Relaxed surfaces of Ba4Mg4SbAs3F4 (P4mm)

Miller indices refer to the conventional cell with roughly a = 6.3 Å, c = 9.4 Å. A slab's termination, or an adsorbate's site, needn't be the most stable one. Unless it was free, the lattice is the bulk crystal's, which may come from another functional.

A (112) slab (12 As, 16 Ba, 16 F, 16 Mg and 4 Sb atoms), relaxed in r2SCAN with the first 32 atoms held:
64
Lattice="8.9096 0 0 0 13.1519 0 0 0 27.3353" pbc="T T F"
F 2.212 4.115 11.232
F 6.697 4.115 11.232
Mg 2.271 10.631 11.177
Mg 6.639 10.631 11.177
As 2.227 8.001 11.782
As 6.682 8.001 11.782
Ba 2.227 1.538 11.887
Ba 6.682 1.538 11.887
Ba 0 5.186 12.218
Ba 4.455 5.172 12.205
As 4.455 11.771 12.226
Sb 0 11.895 12.34
Mg 0 9.093 12.847
Mg 4.455 9.152 12.783
F 0 2.617 12.859
F 4.455 2.596 12.882
F 2.243 1.097 14.509
F 6.667 1.097 14.509
Mg 2.184 7.614 14.454
Mg 6.725 7.614 14.454
As 2.227 4.983 15.059
As 6.682 4.983 15.059
Ba 2.227 11.672 15.163
Ba 6.682 11.672 15.163
Ba 0 2.154 15.482
Ba 4.455 2.168 15.495
As 0 8.753 15.503
Sb 4.455 8.877 15.617
Mg 0 6.134 16.06
Mg 4.455 6.075 16.124
F 4.455 12.751 16.136
F 0 12.73 16.158
Mg 2.131 0.41 8.045
Mg 6.779 0.41 8.045
F 2.22 6.997 8.058
F 6.689 6.997 8.058
As 2.218 10.977 8.549
As 6.691 10.977 8.549
Sb 4.455 1.773 8.706
Ba 2.203 4.497 8.706
Ba 6.707 4.497 8.706
As 0 1.67 8.84
Ba 0 8.224 8.924
Ba 4.455 8.198 8.901
F 0 5.573 9.541
F 4.455 5.572 9.519
Mg 0 12.098 9.484
Mg 4.455 12.073 9.495
Mg 2.255 4.64 17.783
Mg 6.654 4.64 17.783
F 2.218 11.284 17.85
F 6.692 11.284 17.85
As 2.235 1.934 18.478
As 6.675 1.934 18.478
Ba 2.232 8.637 18.47
Ba 6.677 8.637 18.47
Ba 4.455 12.366 18.643
As 4.455 5.733 18.737
Ba 0 12.385 18.663
Sb 0 5.86 18.976
Mg 4.455 3.154 19.224
Mg 0 3.079 19.252
F 0 9.874 19.274
F 4.455 9.856 19.343

A (110) slab (9 As, 12 Ba, 12 F, 12 Mg and 3 Sb atoms), relaxed in r2SCAN:
48
Lattice="8.9096 0 0 0 9.6742 0 0 0 29.1948" pbc="T T F"
F 8.702 0.088 8.041
As 6.183 2.881 7.989
Mg 4.579 4.688 8.089
Ba 6.867 8.314 8.055
Mg 6.731 4.573 9.994
As 4.549 6.376 10.034
Sb 8.884 6.395 9.996
Ba 8.864 1.448 10.097
F 6.623 9.598 10.212
Mg 2.298 5.123 10.326
F 2.237 0.308 10.375
Ba 4.479 1.46 10.406
As 2.269 3.37 12.321
Mg 4.561 4.798 12.304
Ba 2.188 8.304 12.33
F 8.886 0.054 12.386
As 6.704 3.226 12.401
Mg 8.875 4.824 12.361
Ba 6.763 8.159 12.423
F 4.509 9.591 12.481
F 6.756 0.008 14.597
F 2.204 0.072 14.597
Ba 4.506 1.451 14.597
Ba 8.908 1.518 14.597
Mg 6.745 4.747 14.597
Mg 2.199 4.849 14.597
As 8.902 6.327 14.597
Sb 4.48 6.504 14.597
F 4.509 9.591 16.714
F 8.886 0.054 16.809
As 6.704 3.226 16.793
Mg 8.875 4.824 16.834
Ba 6.763 8.159 16.772
As 2.269 3.37 16.874
Mg 4.561 4.798 16.89
Ba 2.188 8.304 16.864
F 2.237 0.308 18.82
Ba 4.479 1.46 18.789
Mg 2.298 5.123 18.869
F 6.623 9.598 18.983
Ba 8.864 1.448 19.098
Mg 6.731 4.573 19.201
As 4.549 6.376 19.161
Sb 8.884 6.395 19.199
Mg 4.579 4.688 21.106
Ba 6.867 8.314 21.14
F 8.702 0.088 21.154
As 6.183 2.881 21.205

A (102) slab (9 As, 12 Ba, 12 F, 12 Mg and 3 Sb atoms), relaxed in r2SCAN with the first 16 atoms held:
48
Lattice="6.3 0 0 0 15.8856 0 0 0 25.9111" pbc="T T F"
As 0 10.372 11.737
Ba 0 2.523 11.859
Mg 1.606 12.525 12.006
Mg 4.694 12.525 12.006
F 1.586 4.648 12.058
F 4.714 4.648 12.058
Ba 0 6.781 12.232
Sb 0 14.845 12.39
As 3.15 7.873 13.655
Ba 3.15 0.024 13.777
Mg 1.606 10.075 13.887
Mg 4.694 10.075 13.887
F 1.586 2.166 13.963
F 4.714 2.166 13.963
Ba 3.15 4.293 14.165
As 3.15 12.243 14.174
As 0 15.401 7.939
Ba 0 7.599 8.158
Mg 1.444 1.676 8.295
Mg 4.856 1.676 8.295
Sb 0 4.047 8.259
F 1.46 9.651 8.267
F 4.84 9.651 8.267
Ba 0 11.792 8.573
As 3.15 12.831 9.857
Ba 3.15 4.89 9.969
F 1.63 7.145 10.046
F 4.67 7.145 10.046
Mg 1.615 15.045 9.98
Mg 4.685 15.045 9.98
As 3.15 1.392 10.285
Ba 3.15 9.363 10.27
As 0 5.323 15.617
Ba 0 13.362 15.736
Mg 1.606 7.515 15.92
Mg 4.694 7.515 15.92
Ba 0 1.918 16.014
F 1.532 15.573 15.961
F 4.768 15.573 15.961
Sb 0 9.845 16.249
Ba 3.15 10.996 17.419
As 3.15 2.79 17.474
Mg 1.731 4.964 17.608
Mg 4.569 4.964 17.608
F 1.715 13.16 17.725
F 4.585 13.16 17.725
Ba 3.15 15.248 17.863
As 3.15 7.11 17.995

A (001) slab (6 As, 8 Ba, 8 F, 8 Mg and 2 Sb atoms), relaxed in r2SCAN with the first 18 atoms held:
32
Lattice="6.3 0 0 0 6.3 0 0 0 35.1485" pbc="T T F"
As 3.15 0 12.583
As 0 3.15 12.583
Mg 1.606 1.606 14.108
Mg 4.694 1.606 14.108
Mg 1.606 4.694 14.108
Mg 4.694 4.694 14.108
As 3.15 3.15 15.657
Sb 0 0 15.825
Ba 3.15 0 17.574
Ba 0 3.15 17.574
F 1.586 1.586 19.026
F 4.714 1.586 19.026
F 1.586 4.714 19.026
F 4.714 4.714 19.026
Ba 0 0 20.463
Ba 3.15 3.15 20.482
As 3.15 0 22.257
As 0 3.15 22.257
Ba 0 3.15 8.218
F 1.505 1.644 9.333
F 4.795 1.644 9.333
F 1.505 4.656 9.333
F 4.795 4.656 9.333
Ba 0 0 10.801
Ba 3.15 3.15 10.787
Mg 1.57 1.636 23.783
Mg 4.73 1.636 23.783
Mg 1.57 4.664 23.783
Mg 4.73 4.664 23.783
As 3.15 3.15 25.303
Sb 0 0 25.533
Ba 3.15 0 26.658

A (110) slab (18 As, 24 Ba, 24 F, 24 Mg and 6 Sb atoms), relaxed in r2SCAN:
96
Lattice="8.9096 0 0 0 19.3485 0 0 0 29.1644" pbc="T T F"
Sb 4.455 6.109 7.555
As 0 6.19 7.99
Mg 2.128 4.907 8.08
Mg 6.782 4.907 8.08
F 2.246 0.163 8.17
F 6.664 0.163 8.17
Ba 0 1.495 8.333
Ba 4.455 1.591 8.303
Ba 2.206 8.278 9.9
Ba 6.704 8.278 9.9
Mg 4.455 4.839 10.134
F 4.455 9.418 10.136
F 0 9.503 10.102
As 2.237 12.997 10.12
As 6.673 12.997 10.12
Mg 0 14.17 10.126
As 2.222 3.181 10.205
As 6.687 3.181 10.205
Mg 0 4.77 10.175
Mg 4.455 14.226 10.164
F 4.455 0.03 10.303
F 0 19.306 10.287
Ba 2.276 17.99 10.405
Ba 6.634 17.99 10.405
Ba 0 11.094 12.12
Ba 4.455 11.102 12.084
F 2.237 9.65 12.199
F 6.672 9.65 12.199
As 4.455 16.087 12.223
Mg 2.272 14.468 12.276
Mg 6.638 14.468 12.276
Sb 0 16.222 12.295
Mg 2.274 4.795 12.404
Mg 6.636 4.795 12.404
As 4.455 6.304 12.363
Sb 0 6.496 12.38
F 2.248 0.077 12.505
F 6.662 0.077 12.505
Ba 0 1.543 12.604
Ba 4.455 1.574 12.601
Ba 2.246 8.269 14.432
Ba 6.664 8.269 14.432
F 4.455 9.723 14.41
F 0 9.711 14.458
As 2.238 12.981 14.535
As 6.671 12.981 14.535
Mg 4.455 14.511 14.46
As 2.217 3.307 14.63
As 6.693 3.307 14.63
Mg 4.455 4.8 14.604
Mg 0 14.474 14.56
F 4.455 0.037 14.707
Mg 0 4.837 14.705
Ba 2.209 17.943 14.732
Ba 6.7 17.943 14.732
F 0 0.049 14.754
Ba 0 11.248 16.563
Ba 4.455 11.217 16.56
F 2.207 9.751 16.659
F 6.703 9.751 16.659
Mg 2.181 14.469 16.76
Mg 6.729 14.469 16.76
As 0 15.978 16.801
Sb 4.455 16.17 16.784
Mg 2.183 4.794 16.889
Mg 6.727 4.794 16.889
As 0 6.413 16.942
Sb 4.455 6.547 16.869
Ba 4.455 1.42 17.044
F 2.217 19.325 16.965
F 6.692 19.325 16.965
Ba 0 1.428 17.081
Ba 2.179 8.316 18.76
Ba 6.73 8.316 18.76
F 4.455 9.632 18.877
F 0 9.705 18.862
As 2.218 3.322 19.045
As 6.691 3.322 19.045
Mg 4.455 4.496 19.038
Mg 0 4.552 19
As 2.233 12.855 18.959
As 6.677 12.855 18.959
Mg 4.455 14.444 18.989
Mg 0 14.513 19.03
F 0 19.092 19.028
F 4.455 19.177 19.062
Ba 2.249 17.953 19.264
Ba 6.661 17.953 19.264
Ba 4.455 11.169 20.832
Ba 0 11.266 20.862
F 2.209 9.837 20.995
F 6.701 9.837 20.995
Mg 2.327 14.581 21.084
Mg 6.583 14.581 21.084
As 4.455 15.864 21.174
Sb 0 15.783 21.609
